Relaxed structures from a DFT study of these cases:
- the reaction Hacac → acac* + H* (by O-H scission, opening one of the surface's Si-O bonds; Hacac = acetylacetone (enol)) on methylated amorphous SiO2 (a model of SiOCH), with 2.8 Si-CH3 and 1.4 OH per nm²
- the reaction OH* + Hacac → acac* + H2O (Hacac = acetylacetone (enol)) on methylated amorphous SiO2 (a model of SiOCH), with 2.8 Si-CH3 and 1.4 OH per nm²
- acetylacetone (enol) adsorbed on methylated amorphous SiO2 (a model of SiOCH), with 2.8 Si-CH3 and 1.4 OH per nm²

They can include metastable forms and reference structures, such as a clean host or a free molecule. Learned potentials proposed many of the starting structures, and made any amorphous part.

A slab (C9H28O58Si29), relaxed in r2SCAN+rVV10 with the first 34 atoms held:
124
Lattice="12.0481 0 0 -0.1842 12.0409 0 0 0 32.5" pbc="T T F"
H 6.495 8.504 6
H 1.397 2.37 6.221
H 5.891 4.253 6.189
H 11.44 11.547 6.236
O 0.269 11.59 6.618
O 0.771 2.226 6.933
O 8.161 3.645 7.092
H 10.634 4.226 7.212
Si 6.606 3.958 7.436
Si 6.571 8.685 7.449
Si 0.771 0.764 7.654
O 7.192 10.182 7.744
H 2.94 4.14 7.884
Si 9.444 3.98 8.027
O 5.941 2.668 8.148
O 7.549 7.546 8.092
O 5.076 8.57 8.086
O 2.237 0.405 8.21
O 6.488 5.182 8.481
O 9.145 0.083 8.704
O 11.695 0.874 8.784
O 9.067 5.368 8.81
O 3.884 10.753 8.875
O 9.703 2.679 8.951
Si 7.654 6.183 8.968
Si 7.948 10.878 9
Si 3.326 0.06 9.346
Si 10.2 1.178 9.301
Si 4.285 9.267 9.312
O 8.806 9.659 9.647
O 2.968 8.441 9.835
O 6.863 11.426 10.101
O 5.329 9.28 10.562
O 2.308 11.819 10.685
Si 3.013 4.3 9.331
O 3.01 5.895 9.469
O 4.473 1.164 9.664
Si 5.366 2.516 9.669
O 4.38 3.745 9.99
O 1.799 3.603 10.152
O 7.304 6.469 10.515
Si 2.848 7.024 10.583
O 6.537 2.635 10.806
O 10.323 1.085 10.904
Si 9.205 9.486 11.213
O 1.409 6.786 11.296
O 11.728 3.251 11.547
O 10.681 10.037 11.484
O 4.136 7.032 11.584
Si 1.298 3.314 11.667
O 9.019 7.972 11.72
Si 7.093 11.469 11.713
Si 10.468 2.323 11.937
O 9.043 3.153 11.879
Si 7.673 7.097 11.95
Si 4.968 8.402 11.917
Si 7.577 2.417 12.034
Si 2.011 0.293 12.133
O 7.928 0.851 12.056
O 8.177 10.355 12.096
O 1.977 1.929 12.211
O 0.322 11.834 12.34
O 6.408 7.97 12.519
O 1.686 4.568 12.652
O 5.864 11.269 12.743
Si 1.156 6.117 12.761
Si 11.435 10.61 12.793
O 3.971 9.252 12.861
O 7.996 5.963 13.029
O 0.28 9.354 13.28
O 2.753 11.628 13.263
O 10.765 1.808 13.424
O 11.696 6.118 13.366
O 7.056 2.762 13.533
H 9.224 3.892 13.743
O 1.928 7.166 13.749
O 10.414 11.243 13.894
Si 3.354 10.279 13.956
Si 1.132 8.48 14.347
Si 5.966 11.251 14.407
Si 10.317 0.7 14.528
O 9.16 4.281 14.625
Si 8.495 5.774 14.569
H 2.971 2.308 14.701
H 7.06 9.124 14.74
H 8.282 10.388 14.689
O 8.755 1.006 14.808
O 6.206 0.735 14.93
Si 7.372 1.864 14.897
Si 11.29 6.489 14.941
O 9.699 6.816 14.947
O 2.267 9.495 14.877
O 4.539 10.698 14.947
C 7.285 10.147 15.049
H 1.292 2.476 15.247
H 6.222 5.464 15.422
O 0.052 7.861 15.38
C 2.321 2.348 15.581
C 7.091 6.053 15.721
H 6.806 7.106 15.691
H 11.394 4.186 15.818
O 11.101 0.899 15.906
H 12.035 0.598 16.002
H 0.852 5.086 16.098
C 11.81 5.154 16.093
H 7.29 10.184 16.141
H 2.633 3.209 16.174
O 1.584 0.187 16.285
C 2.48 1.076 16.353
C 7.242 2.773 16.488
H 6.338 3.38 16.54
H 8.105 3.403 16.682
H 7.345 5.807 16.752
C 3.658 0.869 17.114
H 4.428 1.625 17.127
H 11.496 5.39 17.112
H 2.048 11.081 17.17
H 7.185 2.017 17.275
O 2.808 10.746 17.745
C 3.694 11.715 17.756
H 5.41 10.523 18.019
H 5.821 0.185 18.486
C 4.942 11.39 18.489
H 4.707 11.109 19.518

A slab (C9H28O58Si29), relaxed in r2SCAN+rVV10 with the first 34 atoms held:
124
Lattice="12.0481 0 0 -0.1842 12.0409 0 0 0 32.5" pbc="T T F"
H 6.495 8.504 6
H 1.397 2.37 6.221
H 5.891 4.253 6.189
H 11.44 11.547 6.236
O 0.269 11.59 6.618
O 0.771 2.226 6.933
O 8.161 3.645 7.092
H 10.634 4.226 7.212
Si 6.606 3.958 7.436
Si 6.571 8.685 7.449
Si 0.771 0.764 7.654
O 7.192 10.182 7.744
H 2.94 4.14 7.884
Si 9.444 3.98 8.027
O 5.941 2.668 8.148
O 7.549 7.546 8.092
O 5.076 8.57 8.086
O 2.237 0.405 8.21
O 6.488 5.182 8.481
O 9.145 0.083 8.704
O 11.695 0.874 8.784
O 9.067 5.368 8.81
O 3.884 10.753 8.875
O 9.703 2.679 8.951
Si 7.654 6.183 8.968
Si 7.948 10.878 9
Si 3.326 0.06 9.346
Si 10.2 1.178 9.301
Si 4.285 9.267 9.312
O 8.806 9.659 9.647
O 2.968 8.441 9.835
O 6.863 11.426 10.101
O 5.329 9.28 10.562
O 2.308 11.819 10.685
Si 3.007 4.296 9.331
O 2.997 5.891 9.467
O 4.472 1.165 9.663
Si 5.363 2.518 9.668
O 4.378 3.747 9.988
O 1.798 3.592 10.154
O 7.308 6.465 10.516
Si 2.846 7.022 10.579
O 6.536 2.64 10.801
O 10.321 1.086 10.904
Si 9.203 9.488 11.215
O 1.406 6.794 11.295
O 10.678 10.035 11.495
O 11.726 3.248 11.554
O 4.138 7.024 11.575
Si 1.296 3.31 11.671
O 9.018 7.973 11.721
Si 7.093 11.473 11.712
Si 10.462 2.322 11.941
O 9.039 3.156 11.88
Si 4.97 8.393 11.911
O 7.924 0.856 12.05
Si 7.572 2.421 12.032
Si 7.677 7.093 11.952
Si 2.005 0.292 12.133
O 8.175 10.358 12.098
O 1.974 1.927 12.222
O 0.316 11.834 12.341
O 6.408 7.963 12.518
O 1.684 4.572 12.645
O 5.862 11.272 12.74
Si 1.154 6.119 12.755
Si 11.431 10.612 12.804
O 3.971 9.242 12.851
O 8.006 5.965 13.035
O 0.278 9.361 13.299
O 2.739 11.614 13.265
O 10.75 1.808 13.429
O 11.694 6.124 13.359
O 7.037 2.766 13.525
H 9.217 3.881 13.747
O 1.927 7.165 13.747
Si 3.357 10.267 13.945
O 10.411 11.244 13.909
Si 1.132 8.474 14.354
Si 5.963 11.257 14.402
Si 10.295 0.704 14.532
O 9.151 4.269 14.631
Si 8.5 5.767 14.575
H 7.057 9.133 14.732
H 8.28 10.396 14.711
O 8.725 1.005 14.782
O 6.178 0.741 14.928
Si 7.348 1.87 14.891
Si 11.302 6.474 14.942
O 2.28 9.482 14.878
O 4.539 10.691 14.935
O 9.71 6.796 14.966
C 7.278 10.153 15.053
H 3.025 1.307 15.444
H 6.217 5.487 15.419
O 0.057 7.85 15.388
C 7.095 6.058 15.724
H 6.831 7.118 15.7
H 11.422 4.157 15.774
O 11.065 0.924 15.911
H 0.889 5.047 16.038
H 1.456 1.885 16.055
C 11.846 5.119 16.06
H 7.262 10.181 16.145
H 11.815 0.348 16.201
C 2.394 1.408 16.334
C 7.22 2.771 16.485
H 6.318 3.382 16.531
H 8.086 3.393 16.688
H 7.342 5.8 16.754
O 0.842 11.536 16.785
C 2.157 0.047 16.912
H 2.942 2.035 17.039
H 11.555 5.334 17.091
H 7.146 2.012 17.267
H 1.122 10.115 17.448
C 3.042 11.413 17.555
H 4.009 11.89 17.617
H 4.299 8.554 17.762
O 1.758 9.472 17.894
C 2.903 10.114 17.977
C 4.022 9.3 18.512
H 4.891 9.912 18.736
H 3.703 8.759 19.405

A slab (C9H28O58Si29), relaxed in r2SCAN+rVV10 with the first 34 atoms held:
124
Lattice="12.0481 0 0 -0.1842 12.0409 0 0 0 32.5" pbc="T T F"
H 6.495 8.504 6
H 1.397 2.37 6.221
H 5.891 4.253 6.189
H 11.44 11.547 6.236
O 0.269 11.59 6.618
O 0.771 2.226 6.933
O 8.161 3.645 7.092
H 10.634 4.226 7.212
Si 6.606 3.958 7.436
Si 6.571 8.685 7.449
Si 0.771 0.764 7.654
O 7.192 10.182 7.744
H 2.94 4.14 7.884
Si 9.444 3.98 8.027
O 5.941 2.668 8.148
O 7.549 7.546 8.092
O 5.076 8.57 8.086
O 2.237 0.405 8.21
O 6.488 5.182 8.481
O 9.145 0.083 8.704
O 11.695 0.874 8.784
O 9.067 5.368 8.81
O 3.884 10.753 8.875
O 9.703 2.679 8.951
Si 7.654 6.183 8.968
Si 7.948 10.878 9
Si 3.326 0.06 9.346
Si 10.2 1.178 9.301
Si 4.285 9.267 9.312
O 8.806 9.659 9.647
O 2.968 8.441 9.835
O 6.863 11.426 10.101
O 5.329 9.28 10.562
O 2.308 11.819 10.685
Si 3.015 4.295 9.329
O 3.02 5.89 9.463
O 4.473 1.162 9.661
Si 5.367 2.511 9.671
O 4.381 3.74 9.995
O 1.797 3.596 10.141
O 7.314 6.446 10.526
Si 2.845 7.022 10.57
O 6.527 2.615 10.822
O 10.322 1.085 10.903
Si 9.2 9.472 11.213
O 1.396 6.793 11.262
O 11.713 3.261 11.525
O 10.677 10.02 11.486
O 4.13 7.036 11.574
Si 1.282 3.317 11.654
O 9.013 7.958 11.721
Si 7.095 11.461 11.714
Si 10.456 2.335 11.923
O 9.03 3.157 11.863
Si 4.963 8.404 11.915
Si 7.578 2.399 12.042
Si 7.668 7.084 11.965
Si 1.999 0.293 12.13
O 7.945 0.836 12.066
O 8.17 10.339 12.096
O 1.954 1.929 12.2
O 0.314 11.823 12.338
O 6.399 7.962 12.514
O 1.661 4.581 12.622
Si 1.144 6.133 12.73
O 5.864 11.267 12.741
Si 11.426 10.601 12.794
H 4.361 3.925 12.88
O 3.968 9.257 12.855
O 7.973 5.982 13.086
O 11.689 6.145 13.333
O 0.258 9.352 13.31
O 2.743 11.631 13.26
O 10.751 1.828 13.415
O 7.077 2.737 13.545
H 4.1 5.577 13.501
C 4.522 4.599 13.72
O 1.933 7.181 13.706
H 9.193 3.911 13.775
H 5.599 4.731 13.84
O 10.388 11.248 13.876
Si 3.354 10.284 13.953
H 3.641 2.052 14.359
Si 1.142 8.474 14.352
Si 5.978 11.229 14.407
Si 10.324 0.701 14.499
Si 8.504 5.8 14.624
O 9.134 4.287 14.662
H 7.093 9.099 14.651
H 8.29 10.384 14.744
O 6.249 0.702 14.942
O 8.795 1.049 14.881
Si 7.373 1.867 14.933
Si 11.325 6.469 14.929
O 2.267 9.505 14.874
O 4.538 10.707 14.941
C 3.935 4.067 14.974
O 9.742 6.815 14.954
C 7.281 10.103 15.034
C 3.54 2.767 15.162
O 0.094 7.826 15.395
H 11.523 4.121 15.586
O 11.289 0.765 15.796
H 6.289 5.569 15.753
H 6.94 7.2 15.823
H 1.895 0.622 15.889
C 7.205 6.142 15.873
O 3.84 4.95 15.952
H 0.916 5.05 16.045
C 11.872 5.07 15.992
H 7.223 10.073 16.125
H 11.234 1.529 16.374
C 3.026 2.356 16.43
H 3.511 0.283 16.49
C 7.176 2.791 16.504
H 6.252 3.371 16.509
C 2.637 0.924 16.632
H 8.011 3.447 16.729
H 3.44 4.41 16.738
H 7.594 5.957 16.877
H 11.498 5.173 17.013
H 7.09 2.045 17.298
O 2.902 3.174 17.376
H 2.232 0.78 17.63

A slab (C9H28O58Si29), relaxed in r2SCAN+rVV10 with the first 34 atoms held:
124
Lattice="12.0481 0 0 -0.1842 12.0409 0 0 0 32.5" pbc="T T F"
H 6.495 8.504 6
H 1.397 2.37 6.221
H 5.891 4.253 6.189
H 11.44 11.547 6.236
O 0.269 11.59 6.618
O 0.771 2.226 6.933
O 8.161 3.645 7.092
H 10.634 4.226 7.212
Si 6.606 3.958 7.436
Si 6.571 8.685 7.449
Si 0.771 0.764 7.654
O 7.192 10.182 7.744
H 2.94 4.14 7.884
Si 9.444 3.98 8.027
O 5.941 2.668 8.148
O 7.549 7.546 8.092
O 5.076 8.57 8.086
O 2.237 0.405 8.21
O 6.488 5.182 8.481
O 9.145 0.083 8.704
O 11.695 0.874 8.784
O 9.067 5.368 8.81
O 3.884 10.753 8.875
O 9.703 2.679 8.951
Si 7.654 6.183 8.968
Si 7.948 10.878 9
Si 3.326 0.06 9.346
Si 10.2 1.178 9.301
Si 4.285 9.267 9.312
O 8.806 9.659 9.647
O 2.968 8.441 9.835
O 6.863 11.426 10.101
O 5.329 9.28 10.562
O 2.308 11.819 10.685
Si 3.02 4.302 9.328
O 3.043 5.895 9.468
O 4.476 1.16 9.664
Si 5.368 2.512 9.671
O 4.378 3.736 9.993
O 1.791 3.612 10.135
O 7.317 6.453 10.526
Si 2.859 7.024 10.578
O 6.534 2.626 10.814
O 10.319 1.081 10.903
Si 9.199 9.471 11.21
O 1.405 6.779 11.26
O 11.712 3.258 11.529
O 10.682 10.014 11.459
Si 1.282 3.322 11.645
O 4.126 7.047 11.602
O 9.011 7.963 11.73
Si 7.097 11.465 11.714
Si 10.461 2.324 11.928
O 9.038 3.153 11.877
Si 4.955 8.422 11.928
Si 7.573 2.411 12.043
Si 7.655 7.099 11.967
Si 1.997 0.302 12.124
O 7.933 0.846 12.062
O 8.189 10.358 12.097
O 1.95 1.937 12.199
O 0.309 11.829 12.314
O 6.404 7.999 12.506
O 1.667 4.57 12.633
Si 1.158 6.123 12.727
O 3.936 9.315 12.808
Si 11.441 10.59 12.757
O 5.873 11.263 12.75
O 7.943 5.999 13.094
O 11.703 6.137 13.334
O 0.287 9.344 13.254
O 2.716 11.658 13.281
O 10.768 1.795 13.411
O 7.081 2.746 13.552
H 9.224 3.925 13.688
O 1.938 7.178 13.703
O 4.456 4.928 13.917
Si 3.344 10.302 13.942
O 10.427 11.212 13.88
H 4.636 5.922 13.998
Si 1.149 8.478 14.318
H 2.744 2.934 14.42
Si 5.965 11.233 14.415
Si 10.329 0.67 14.49
O 9.209 4.291 14.583
Si 8.534 5.782 14.599
H 8.243 10.268 14.691
O 8.79 0.987 14.834
H 6.946 9.071 14.793
O 6.241 0.715 14.942
Si 7.4 1.848 14.912
H 4.373 2.506 14.899
Si 11.325 6.487 14.916
O 9.746 6.835 14.926
O 4.653 7.259 14.85
O 2.253 9.519 14.867
O 4.514 10.734 14.943
C 3.908 4.577 15.061
C 7.24 10.086 15.068
C 3.525 3.146 15.154
O 0.094 7.854 15.372
H 11.451 4.166 15.735
H 6.41 5.419 15.801
O 11.182 0.846 15.857
C 7.304 6.021 15.933
C 4.125 6.853 15.909
H 11.926 0.26 16
H 0.909 5.068 16.013
C 11.865 5.129 16.033
H 7.008 7.07 15.965
H 3.163 2.895 16.149
C 3.717 5.491 16.07
H 7.254 10.154 16.159
C 7.283 2.746 16.505
H 6.368 3.336 16.577
H 8.139 3.39 16.688
H 4.257 8.8 16.776
H 7.758 5.769 16.894
H 3.275 5.168 17.002
H 11.566 5.332 17.064
C 3.943 7.799 17.06
H 7.247 1.983 17.287
H 2.897 7.818 17.377
H 4.53 7.45 17.914

A slab (C9H28O58Si29), relaxed in r2SCAN+rVV10 with the first 34 atoms held:
124
Lattice="12.0481 0 0 -0.1842 12.0409 0 0 0 32.5" pbc="T T F"
H 6.495 8.504 6
H 1.397 2.37 6.221
H 5.891 4.253 6.189
H 11.44 11.547 6.236
O 0.269 11.59 6.618
O 0.771 2.226 6.933
O 8.161 3.645 7.092
H 10.634 4.226 7.212
Si 6.606 3.958 7.436
Si 6.571 8.685 7.449
Si 0.771 0.764 7.654
O 7.192 10.182 7.744
H 2.94 4.14 7.884
Si 9.444 3.98 8.027
O 5.941 2.668 8.148
O 7.549 7.546 8.092
O 5.076 8.57 8.086
O 2.237 0.405 8.21
O 6.488 5.182 8.481
O 9.145 0.083 8.704
O 11.695 0.874 8.784
O 9.067 5.368 8.81
O 3.884 10.753 8.875
O 9.703 2.679 8.951
Si 7.654 6.183 8.968
Si 7.948 10.878 9
Si 3.326 0.06 9.346
Si 10.2 1.178 9.301
Si 4.285 9.267 9.312
O 8.806 9.659 9.647
O 2.968 8.441 9.835
O 6.863 11.426 10.101
O 5.329 9.28 10.562
O 2.308 11.819 10.685
Si 3.013 4.297 9.331
O 3.008 5.893 9.468
O 4.473 1.164 9.663
Si 5.367 2.516 9.67
O 4.382 3.745 9.989
O 1.8 3.598 10.152
O 7.306 6.464 10.516
Si 2.848 7.023 10.58
O 6.535 2.632 10.811
O 10.326 1.088 10.904
Si 9.205 9.482 11.211
O 1.407 6.793 11.293
O 11.727 3.259 11.548
O 10.685 10.025 11.473
O 4.136 7.03 11.581
Si 1.297 3.315 11.668
O 9.02 7.968 11.719
Si 7.095 11.468 11.714
Si 10.468 2.329 11.936
O 9.042 3.155 11.874
Si 4.971 8.398 11.915
Si 7.579 2.414 12.037
Si 7.676 7.092 11.951
Si 2.004 0.295 12.131
O 7.933 0.848 12.056
O 8.178 10.351 12.095
O 1.968 1.928 12.214
O 0.318 11.828 12.337
O 6.41 7.965 12.517
O 1.691 4.573 12.644
O 5.866 11.268 12.746
Si 1.163 6.119 12.756
Si 11.432 10.602 12.783
O 3.979 9.249 12.863
O 8.002 5.966 13.036
O 0.277 9.35 13.282
O 2.742 11.622 13.26
O 10.761 1.815 13.424
O 11.706 6.122 13.368
O 7.071 2.755 13.54
H 9.222 3.89 13.75
O 1.939 7.171 13.742
Si 3.359 10.282 13.946
O 10.393 11.227 13.874
Si 1.138 8.478 14.341
Si 5.969 11.249 14.411
Si 10.333 0.689 14.51
O 9.174 4.287 14.63
Si 8.506 5.778 14.575
H 7.053 9.112 14.714
H 8.276 10.376 14.711
O 8.772 0.997 14.812
O 6.221 0.727 14.939
Si 7.387 1.857 14.906
Si 11.302 6.484 14.943
O 2.268 9.503 14.873
O 4.532 10.71 14.949
O 9.713 6.818 14.952
C 7.273 10.127 15.049
H 6.234 5.477 15.436
O 0.072 7.853 15.384
C 7.107 6.058 15.733
H 6.831 7.114 15.713
O 11.232 0.875 15.822
H 11.45 4.164 15.767
H 0.858 5.101 16.149
C 11.816 5.138 16.088
H 7.254 10.141 16.141
H 1.778 0.34 16.249
H 11.523 0.072 16.318
C 7.259 2.766 16.494
H 6.358 3.378 16.536
H 8.126 3.388 16.694
H 7.366 5.803 16.761
H 2.992 11.461 16.88
H 11.43 5.334 17.091
O -0.156 10.748 17.121
C 1.982 11.809 17.092
H 7.182 2.011 17.281
C 1.066 10.674 17.426
H 11.343 9.373 17.73
H 2.215 0.439 17.956
C 1.575 9.542 18.121
O 11.504 8.532 18.261
H 2.631 9.481 18.339
C 0.748 8.516 18.507
H 1.052 6.427 18.593
C 1.215 7.303 19.224
H 2.27 7.37 19.476
H 0.627 7.159 20.132

A slab (C9H28O58Si29), relaxed in r2SCAN+rVV10 with the first 34 atoms held:
124
Lattice="12.0481 0 0 -0.1842 12.0409 0 0 0 32.5" pbc="T T F"
H 6.495 8.504 6
H 1.397 2.37 6.221
H 5.891 4.253 6.189
H 11.44 11.547 6.236
O 0.269 11.59 6.618
O 0.771 2.226 6.933
O 8.161 3.645 7.092
H 10.634 4.226 7.212
Si 6.606 3.958 7.436
Si 6.571 8.685 7.449
Si 0.771 0.764 7.654
O 7.192 10.182 7.744
H 2.94 4.14 7.884
Si 9.444 3.98 8.027
O 5.941 2.668 8.148
O 7.549 7.546 8.092
O 5.076 8.57 8.086
O 2.237 0.405 8.21
O 6.488 5.182 8.481
O 9.145 0.083 8.704
O 11.695 0.874 8.784
O 9.067 5.368 8.81
O 3.884 10.753 8.875
O 9.703 2.679 8.951
Si 7.654 6.183 8.968
Si 7.948 10.878 9
Si 3.326 0.06 9.346
Si 10.2 1.178 9.301
Si 4.285 9.267 9.312
O 8.806 9.659 9.647
O 2.968 8.441 9.835
O 6.863 11.426 10.101
O 5.329 9.28 10.562
O 2.308 11.819 10.685
Si 3.019 4.3 9.329
O 3.021 5.895 9.468
O 4.473 1.163 9.662
Si 5.368 2.513 9.671
O 4.383 3.743 9.992
O 1.8 3.604 10.143
O 7.309 6.462 10.517
Si 2.85 7.024 10.581
O 6.535 2.624 10.813
O 10.334 1.094 10.903
Si 9.2 9.481 11.212
O 1.407 6.785 11.286
O 11.725 3.278 11.538
O 10.676 10.035 11.477
O 4.132 7.036 11.589
Si 1.296 3.321 11.657
O 9.022 7.967 11.717
Si 7.094 11.469 11.715
Si 10.47 2.343 11.924
O 9.041 3.159 11.867
Si 4.972 8.402 11.92
Si 7.581 2.41 12.039
Si 7.679 7.088 11.955
Si 2.002 0.294 12.129
O 7.945 0.846 12.055
O 8.171 10.347 12.097
O 1.957 1.929 12.2
O 0.318 11.823 12.342
O 6.411 7.962 12.517
O 1.705 4.572 12.64
O 5.866 11.279 12.748
Si 1.166 6.119 12.753
Si 11.429 10.6 12.788
O 3.986 9.253 12.875
O 8.011 5.966 13.04
O 0.256 9.34 13.291
O 2.746 11.629 13.254
O 10.773 1.827 13.411
O 11.716 6.111 13.372
O 7.078 2.752 13.541
H 9.221 3.898 13.727
O 1.945 7.178 13.729
O 10.397 11.237 13.886
Si 3.356 10.291 13.954
Si 1.137 8.476 14.344
H 3.019 2.599 14.408
Si 5.968 11.252 14.415
Si 10.332 0.707 14.486
O 9.182 4.275 14.616
Si 8.519 5.771 14.581
H 7.047 9.109 14.7
H 8.27 10.372 14.729
O 8.787 1.007 14.833
O 6.239 0.73 14.942
Si 7.392 1.871 14.92
O 2.255 9.515 14.868
H 3.38 4.951 14.951
Si 11.319 6.464 14.955
O 9.732 6.807 14.954
O 4.526 10.731 14.951
C 7.263 10.119 15.051
C 3.081 2.252 15.436
H 6.255 5.471 15.442
O 0.086 7.839 15.394
H 3.787 1.422 15.504
H 4.066 7.257 15.496
H 2.1 1.876 15.743
C 7.127 6.055 15.737
H 6.851 7.111 15.705
O 11.292 0.935 15.771
H 11.433 4.152 15.784
C 3.599 4.666 15.971
H 0.882 5.048 16.109
C 11.838 5.116 16.088
H 7.226 10.118 16.143
C 3.498 3.344 16.348
H 11.342 0.254 16.443
C 7.255 2.787 16.499
H 6.376 3.432 16.518
C 3.923 7.106 16.565
H 8.138 3.379 16.721
H 7.375 5.81 16.77
H 2.941 7.512 16.831
C 3.948 5.654 16.942
H 11.505 5.324 17.107
H 4.667 7.656 17.139
H 7.122 2.042 17.288
O 3.759 2.974 17.581
H 4.011 3.85 18.064
O 4.236 5.336 18.12

A slab (C4H20O56Si29), relaxed in r2SCAN+rVV10 with the first 34 atoms held:
109
Lattice="12.0481 0 0 -0.1842 12.0409 0 0 0 32.5" pbc="T T F"
H 6.495 8.504 6
H 1.397 2.37 6.221
H 5.891 4.253 6.189
H 11.44 11.547 6.236
O 0.269 11.59 6.618
O 0.771 2.226 6.933
O 8.161 3.645 7.092
H 10.634 4.226 7.212
Si 6.606 3.958 7.436
Si 6.571 8.685 7.449
Si 0.771 0.764 7.654
O 7.192 10.182 7.744
H 2.94 4.14 7.884
Si 9.444 3.98 8.027
O 5.941 2.668 8.148
O 7.549 7.546 8.092
O 5.076 8.57 8.086
O 2.237 0.405 8.21
O 6.488 5.182 8.481
O 9.145 0.083 8.704
O 11.695 0.874 8.784
O 9.067 5.368 8.81
O 3.884 10.753 8.875
O 9.703 2.679 8.951
Si 7.654 6.183 8.968
Si 7.948 10.878 9
Si 3.326 0.06 9.346
Si 10.2 1.178 9.301
Si 4.285 9.267 9.312
O 8.806 9.659 9.647
O 2.968 8.441 9.835
O 6.863 11.426 10.101
O 5.329 9.28 10.562
O 2.308 11.819 10.685
Si 3.014 4.298 9.331
O 3.009 5.892 9.471
O 4.473 1.164 9.663
Si 5.367 2.515 9.67
O 4.383 3.745 9.99
O 1.801 3.596 10.151
O 7.306 6.466 10.516
Si 2.849 7.024 10.582
O 6.538 2.63 10.808
O 10.324 1.084 10.903
Si 9.202 9.482 11.212
O 1.409 6.794 11.295
O 11.729 3.254 11.549
O 10.682 10.03 11.474
O 4.136 7.033 11.583
Si 1.3 3.315 11.668
O 9.019 7.97 11.721
Si 7.092 11.467 11.715
Si 10.468 2.326 11.933
O 9.043 3.152 11.875
Si 4.969 8.402 11.918
Si 7.578 2.414 12.038
Si 7.674 7.093 11.952
Si 2.008 0.295 12.132
O 7.93 0.848 12.063
O 8.181 10.357 12.097
O 1.97 1.929 12.216
O 0.318 11.833 12.335
O 6.409 7.968 12.517
O 1.689 4.574 12.644
O 5.863 11.263 12.744
Si 1.159 6.121 12.757
Si 11.439 10.601 12.779
O 3.972 9.249 12.866
O 8 5.963 13.033
O 0.282 9.352 13.276
O 2.735 11.62 13.265
O 10.762 1.802 13.419
O 11.7 6.124 13.361
O 7.069 2.763 13.537
H 9.219 3.893 13.741
O 1.934 7.17 13.745
O 10.42 11.233 13.891
Si 3.354 10.28 13.957
Si 1.135 8.477 14.345
Si 5.963 11.248 14.41
Si 10.306 0.688 14.505
O 9.168 4.28 14.625
Si 8.5 5.772 14.575
H 7.048 9.116 14.734
H 8.273 10.375 14.707
O 8.765 1.009 14.831
O 6.215 0.733 14.922
Si 7.37 1.868 14.908
Si 11.298 6.483 14.94
O 2.259 9.504 14.881
O 4.53 10.712 14.949
O 9.707 6.811 14.952
C 7.273 10.134 15.053
H 6.229 5.464 15.431
O 0.056 7.859 15.379
C 7.099 6.051 15.727
H 6.816 7.105 15.701
H 11.419 4.174 15.786
O 11.115 0.873 15.894
H 11.986 0.483 15.977
H 0.873 5.074 16.081
C 11.831 5.14 16.076
H 7.261 10.162 16.146
C 7.236 2.77 16.496
H 6.326 3.368 16.544
H 8.095 3.404 16.695
H 7.355 5.804 16.758
H 11.514 5.359 17.098
H 7.172 2.012 17.28

A slab (C9H26O57Si29), relaxed in r2SCAN+rVV10 with the first 34 atoms held:
121
Lattice="12.0481 0 0 -0.1842 12.0409 0 0 0 32.5" pbc="T T F"
H 6.495 8.504 6
H 1.397 2.37 6.221
H 5.891 4.253 6.189
H 11.44 11.547 6.236
O 0.269 11.59 6.618
O 0.771 2.226 6.933
O 8.161 3.645 7.092
H 10.634 4.226 7.212
Si 6.606 3.958 7.436
Si 6.571 8.685 7.449
Si 0.771 0.764 7.654
O 7.192 10.182 7.744
H 2.94 4.14 7.884
Si 9.444 3.98 8.027
O 5.941 2.668 8.148
O 7.549 7.546 8.092
O 5.076 8.57 8.086
O 2.237 0.405 8.21
O 6.488 5.182 8.481
O 9.145 0.083 8.704
O 11.695 0.874 8.784
O 9.067 5.368 8.81
O 3.884 10.753 8.875
O 9.703 2.679 8.951
Si 7.654 6.183 8.968
Si 7.948 10.878 9
Si 3.326 0.06 9.346
Si 10.2 1.178 9.301
Si 4.285 9.267 9.312
O 8.806 9.659 9.647
O 2.968 8.441 9.835
O 6.863 11.426 10.101
O 5.329 9.28 10.562
O 2.308 11.819 10.685
Si 2.996 4.293 9.336
O 2.98 5.887 9.491
O 4.475 1.163 9.662
Si 5.361 2.519 9.67
O 4.372 3.745 9.988
O 1.784 3.583 10.147
O 7.309 6.468 10.515
Si 2.834 7.03 10.593
O 6.529 2.633 10.814
O 10.329 1.09 10.901
Si 9.207 9.488 11.213
O 1.396 6.831 11.321
O 10.685 10.041 11.478
O 11.741 3.252 11.589
O 4.129 7.037 11.587
Si 1.315 3.318 11.684
O 9.022 7.976 11.723
Si 7.096 11.474 11.713
O 9.042 3.167 11.846
Si 10.463 2.335 11.928
Si 4.97 8.401 11.918
Si 7.584 2.424 12.032
Si 7.678 7.095 11.951
Si 2.015 0.305 12.129
O 7.933 0.855 12.065
O 8.184 10.363 12.098
O 2.014 1.934 12.196
O 0.319 11.858 12.344
O 6.411 7.967 12.516
O 1.741 4.6 12.607
O 5.866 11.27 12.742
Si 1.176 6.123 12.777
Si 11.45 10.616 12.778
O 3.988 9.252 12.878
O 8.004 5.963 13.03
O 0.303 9.37 13.268
O 2.751 11.623 13.252
O 10.685 1.792 13.414
O 11.73 6.093 13.415
O 7.091 2.766 13.54
H 9.289 3.909 13.789
O 1.946 7.18 13.765
O 10.419 11.227 13.896
Si 3.358 10.288 13.956
Si 1.144 8.492 14.344
Si 5.965 11.254 14.405
Si 10.291 0.681 14.499
Si 8.504 5.793 14.573
H 3.313 3.286 14.733
O 9.162 4.298 14.663
H 7.045 9.117 14.707
H 8.271 10.375 14.723
O 6.22 0.738 14.919
O 8.764 1 14.889
Si 7.375 1.876 14.914
O 0.873 2.687 14.866
O 9.706 6.847 14.926
O 2.271 9.514 14.889
H 3.833 1.6 15.046
Si 11.297 6.504 14.972
C 7.264 10.13 15.05
O 4.527 10.736 14.953
C 1.737 1.992 15.38
C 3.184 2.415 15.375
H 6.231 5.497 15.43
O 0.053 7.897 15.377
C 7.103 6.081 15.726
H 6.825 7.136 15.698
O 11.133 0.805 15.888
C 1.452 0.719 16.049
H 11.35 4.262 15.988
H 7.232 10.138 16.142
C 11.761 5.243 16.218
C 0.231 0.189 16.266
H 0.8 5.148 16.264
H 2.298 0.161 16.434
H 3.489 2.664 16.397
H 11.27 10.272 16.403
C 7.205 2.789 16.494
H 6.296 3.392 16.51
H 8.06 3.423 16.711
H 7.358 5.834 16.757
C 11.864 10.962 17.008
H 11.409 5.563 17.202
H 7.116 2.038 17.283
H 0.751 10.48 17.285
H 11.284 11.174 17.911
